Relaxed structures: Fm-3m CaSe(100) on F-43m CdTe(100)

5 cells of CaSe(100) on 4 of CdTe(100), with [031] along [01-1]; the film is strained by −1.4% and −1.4% in the plane and +0.7% along its normal. The learned potential PET-MAD placed the film on the substrate, for up to three pairs of terminations. DFT then relaxed up to 6 Å on each side of the interface, with the rest of the substrate held and the rest of the film rigid, and the same atoms of each slab alone.

The interface (35 Ca, 28 Cd, 35 Se and 28 Te atoms), relaxed in r2SCAN+rVV10:
126
Lattice="0 9.2304 0 -9.2304 0 0 0 0 56" pbc="T T F"
Cd -6.926 2.304 7.546
Cd -2.311 6.919 7.546
Te -4.296 2.308 7.578
Te -0.323 2.311 7.582
Te -8.912 6.923 7.578
Te -4.938 6.926 7.582
Cd -4.615 0.003 9.262
Cd 0 0.001 9.258
Cd -4.615 4.616 9.258
Cd 0 4.618 9.262
Te -6.925 0.015 10.909
Te -6.922 4.602 10.908
Te -2.309 4.63 10.909
Te -2.307 9.217 10.908
Cd -6.923 2.308 12.534
Cd -2.308 2.308 12.534
Cd -6.923 6.923 12.534
Cd -2.308 6.923 12.534
Te -4.615 2.308 14.165
Te 0 2.308 14.165
Te -4.615 6.923 14.165
Te 0 6.923 14.165
Cd -4.615 0 15.797
Cd 0 0 15.797
Cd -4.615 4.615 15.797
Cd 0 4.615 15.797
Te -6.923 0 17.429
Te -2.308 0 17.429
Te -6.923 4.615 17.429
Te -2.308 4.615 17.429
Cd -6.923 2.308 19.061
Cd -2.308 2.308 19.061
Cd -6.923 6.923 19.061
Cd -2.308 6.923 19.061
Te -4.615 2.308 20.692
Te 0 2.308 20.692
Te -4.615 6.923 20.692
Te 0 6.923 20.692
Cd -4.615 0 22.324
Cd 0 0 22.324
Cd -4.615 4.615 22.324
Cd 0 4.615 22.324
Te -2.321 0.064 23.948
Te -6.932 4.575 23.906
Te -6.909 9.143 23.921
Te -2.301 4.676 24.002
Cd -7.1 2.237 25.476
Cd -2.543 2.362 25.636
Cd -6.696 6.834 25.574
Cd -2.127 7.029 25.635
Te -0.182 1.688 27.115
Te -4.929 2.862 27.216
Te -8.948 6.894 27.266
Te -4.428 6.983 27.289
Cd -5.333 0.261 27.903
Cd -8.875 4.24 27.862
Se -6.63 0.075 30.364
Ca -0.258 0.947 30.427
Se -8.525 3.78 30.539
Ca -7.626 6.553 30.546
Se -2.971 1.856 30.58
Ca -5.678 2.857 30.551
Ca -2.146 4.671 30.727
Se -4.876 5.572 30.724
Se -1.163 7.408 30.676
Ca -3.854 8.266 30.699
Ca -6.675 0.057 33.544
Se -0.184 0.99 33.487
Ca -2.972 1.882 33.535
Se -5.762 2.799 33.534
Se -7.604 6.532 33.536
Ca -8.512 3.753 33.564
Se -2.053 4.656 33.596
Ca -4.849 5.577 33.593
Ca -1.133 7.452 33.57
Se -3.924 8.358 33.592
Se -6.674 0.052 36.522
Ca -0.213 0.975 36.522
Se -2.982 1.898 36.522
Ca -5.751 2.821 36.522
Se -8.521 3.744 36.522
Ca -2.059 4.667 36.522
Se -4.828 5.59 36.522
Ca -7.598 6.513 36.522
Se -1.136 7.436 36.522
Ca -3.905 8.359 36.522
Ca -6.674 0.052 39.503
Se -0.213 0.975 39.503
Ca -2.982 1.898 39.503
Se -5.751 2.821 39.503
Ca -8.521 3.744 39.503
Se -2.059 4.667 39.503
Ca -4.828 5.59 39.503
Se -7.598 6.513 39.503
Ca -1.136 7.436 39.503
Se -3.905 8.359 39.503
Se -6.674 0.052 42.484
Ca -0.213 0.975 42.484
Se -2.982 1.898 42.484
Ca -5.751 2.821 42.484
Se -8.521 3.744 42.484
Ca -2.059 4.667 42.484
Se -4.828 5.59 42.484
Ca -7.598 6.513 42.484
Se -1.136 7.436 42.484
Ca -3.905 8.359 42.484
Se -0.211 0.975 45.435
Se -5.749 2.821 45.435
Se -2.057 4.667 45.435
Se -7.595 6.513 45.435
Se -3.903 8.359 45.435
Ca -6.669 0.053 45.473
Ca -2.976 1.899 45.473
Ca -8.515 3.745 45.473
Ca -4.822 5.591 45.473
Ca -1.13 7.437 45.473
Ca -0.208 0.974 48.343
Ca -5.747 2.821 48.343
Ca -2.054 4.667 48.343
Ca -7.593 6.513 48.343
Ca -3.901 8.359 48.343
Se -6.67 0.051 48.463
Se -2.978 1.897 48.463
Se -8.516 3.744 48.463
Se -4.824 5.59 48.463
Se -1.132 7.436 48.463

The strained slab of Fm-3m CaSe(100) alone (35 Ca and 35 Se atoms), relaxed in r2SCAN+rVV10:
70
Lattice="0 9.2304 0 -9.2304 0 0 0 0 32" pbc="T T F"
Se -6.676 0.055 7.044
Se -2.983 1.901 7.044
Se -8.523 3.748 7.044
Se -4.83 5.593 7.042
Se -1.138 7.44 7.044
Ca -0.214 0.978 7.163
Ca -5.752 2.824 7.161
Ca -2.06 4.671 7.162
Ca -7.6 6.515 7.162
Ca -3.907 8.363 7.163
Ca -6.678 0.055 10.026
Ca -2.986 1.901 10.026
Ca -8.526 3.747 10.029
Ca -4.833 5.593 10.026
Ca -1.14 7.439 10.027
Se -0.217 0.979 10.069
Se -5.755 2.825 10.068
Se -2.064 4.671 10.069
Se -7.604 6.517 10.069
Se -3.911 8.363 10.068
Se -6.68 0.057 13.017
Ca -0.218 0.98 13.017
Se -2.988 1.903 13.017
Ca -5.757 2.826 13.017
Se -8.526 3.749 13.017
Ca -2.064 4.672 13.017
Se -4.834 5.595 13.017
Ca -7.603 6.518 13.017
Se -1.141 7.441 13.017
Ca -3.911 8.364 13.017
Ca -6.68 0.057 15.998
Se -0.218 0.98 15.998
Ca -2.988 1.903 15.998
Se -5.757 2.826 15.998
Ca -8.526 3.749 15.998
Se -2.064 4.672 15.998
Ca -4.834 5.595 15.998
Se -7.603 6.518 15.998
Ca -1.141 7.441 15.998
Se -3.911 8.364 15.998
Se -6.68 0.057 18.979
Ca -0.218 0.98 18.979
Se -2.988 1.903 18.979
Ca -5.757 2.826 18.979
Se -8.526 3.749 18.979
Ca -2.064 4.672 18.979
Se -4.834 5.595 18.979
Ca -7.603 6.518 18.979
Se -1.141 7.441 18.979
Ca -3.911 8.364 18.979
Se -0.216 0.98 21.93
Se -5.755 2.826 21.93
Se -2.062 4.672 21.93
Se -7.601 6.518 21.93
Se -3.908 8.364 21.93
Ca -6.674 0.058 21.968
Ca -2.982 1.904 21.968
Ca -8.52 3.75 21.968
Ca -4.828 5.596 21.968
Ca -1.135 7.442 21.968
Ca -0.214 0.98 24.838
Ca -5.752 2.826 24.838
Ca -2.06 4.672 24.838
Ca -7.598 6.518 24.838
Ca -3.906 8.364 24.838
Se -6.675 0.056 24.958
Se -2.983 1.903 24.958
Se -8.521 3.749 24.958
Se -4.829 5.595 24.958
Se -1.137 7.441 24.958

The interface (35 Ca, 28 Cd, 35 Se and 28 Te atoms), relaxed in r2SCAN+rVV10:
126
Lattice="0 9.2304 0 -9.2304 0 0 0 0 57.6" pbc="T T F"
Te -0.024 2.299 6.631
Te -4.64 6.915 6.631
Cd -9.229 0.595 8.702
Cd -9.217 4.02 8.692
Cd -4.614 5.21 8.702
Cd -4.602 8.635 8.692
Te -6.919 0.006 10.216
Te -2.306 0.007 10.227
Te -6.921 4.622 10.227
Te -2.304 4.622 10.216
Cd -6.899 2.311 11.871
Cd -2.329 2.32 11.873
Cd -6.945 6.935 11.873
Cd -2.283 6.926 11.871
Te -4.615 2.308 13.493
Te 0 2.308 13.493
Te -4.615 6.923 13.493
Te 0 6.923 13.493
Cd -4.615 0 15.125
Cd 0 0 15.125
Cd -4.615 4.615 15.125
Cd 0 4.615 15.125
Te -6.923 0 16.757
Te -2.308 0 16.757
Te -6.923 4.615 16.757
Te -2.308 4.615 16.757
Cd -6.923 2.308 18.389
Cd -2.308 2.308 18.389
Cd -6.923 6.923 18.389
Cd -2.308 6.923 18.389
Te -4.615 2.308 20.02
Te 0 2.308 20.02
Te -4.615 6.923 20.02
Te 0 6.923 20.02
Cd -4.615 0 21.652
Cd 0 0 21.652
Cd -4.615 4.615 21.652
Cd 0 4.615 21.652
Te -6.923 0 23.284
Te -2.308 0 23.284
Te -6.923 4.615 23.284
Te -2.308 4.615 23.284
Cd -6.868 2.327 24.91
Cd -2.271 2.284 24.915
Cd -6.979 6.904 24.91
Cd -2.34 6.946 24.914
Te -9.176 1.937 26.52
Te -4.569 2.635 26.549
Te -4.667 7.285 26.517
Te -0.044 6.596 26.551
Cd -0.641 4.142 28.025
Cd -3.971 5.084 28.029
Cd -5.235 0.442 28.12
Cd -8.597 8.784 28.13
Te -2.301 4.62 30.074
Te -6.908 9.223 30.184
Se -6.893 4.601 32.984
Se -5.013 0.917 33.099
Ca -7.8 1.83 33.134
Se -1.329 2.731 33.117
Se -3.227 6.471 33.123
Ca -5.988 7.37 33.137
Se -8.774 8.283 33.103
Ca -4.107 3.682 33.154
Ca -0.449 5.518 33.158
Ca -2.278 9.216 33.24
Ca -6.892 4.6 36.028
Ca -5.049 0.907 36.069
Se -7.808 1.832 36.072
Ca -1.348 2.756 36.07
Se -4.125 3.676 36.077
Se -0.429 5.523 36.078
Ca -3.208 6.444 36.072
Se -5.977 7.367 36.073
Ca -8.737 8.293 36.07
Se -2.278 9.215 36.116
Se -5.046 0.907 39.041
Ca -7.815 1.831 39.041
Se -1.354 2.754 39.041
Ca -4.123 3.677 39.041
Se -6.892 4.6 39.041
Ca -0.431 5.523 39.041
Se -3.2 6.446 39.041
Ca -5.969 7.369 39.041
Se -8.738 8.292 39.041
Ca -2.277 9.215 39.041
Ca -5.046 0.907 42.021
Se -7.815 1.831 42.021
Ca -1.354 2.754 42.021
Se -4.123 3.677 42.021
Ca -6.892 4.6 42.021
Se -0.431 5.523 42.021
Ca -3.2 6.446 42.021
Se -5.969 7.369 42.021
Ca -8.738 8.292 42.021
Se -2.277 9.215 42.021
Se -5.046 0.907 45.002
Ca -7.815 1.831 45.002
Se -1.354 2.754 45.002
Ca -4.123 3.677 45.002
Se -6.892 4.6 45.002
Ca -0.431 5.523 45.002
Se -3.2 6.446 45.002
Ca -5.969 7.369 45.002
Se -8.738 8.292 45.002
Ca -2.277 9.215 45.002
Ca -5.04 0.909 47.991
Se -7.813 1.831 47.953
Ca -1.348 2.755 47.991
Se -4.121 3.677 47.953
Ca -6.886 4.601 47.991
Se -0.429 5.523 47.953
Ca -3.194 6.447 47.991
Se -5.967 7.369 47.953
Ca -8.732 8.293 47.991
Se -2.275 9.215 47.953
Ca -7.811 1.83 50.862
Ca -4.118 3.676 50.862
Ca -0.426 5.522 50.862
Ca -5.965 7.368 50.862
Ca -2.272 9.214 50.862
Se -5.042 0.907 50.981
Se -1.349 2.753 50.981
Se -6.888 4.599 50.981
Se -3.195 6.445 50.981
Se -8.734 8.291 50.981
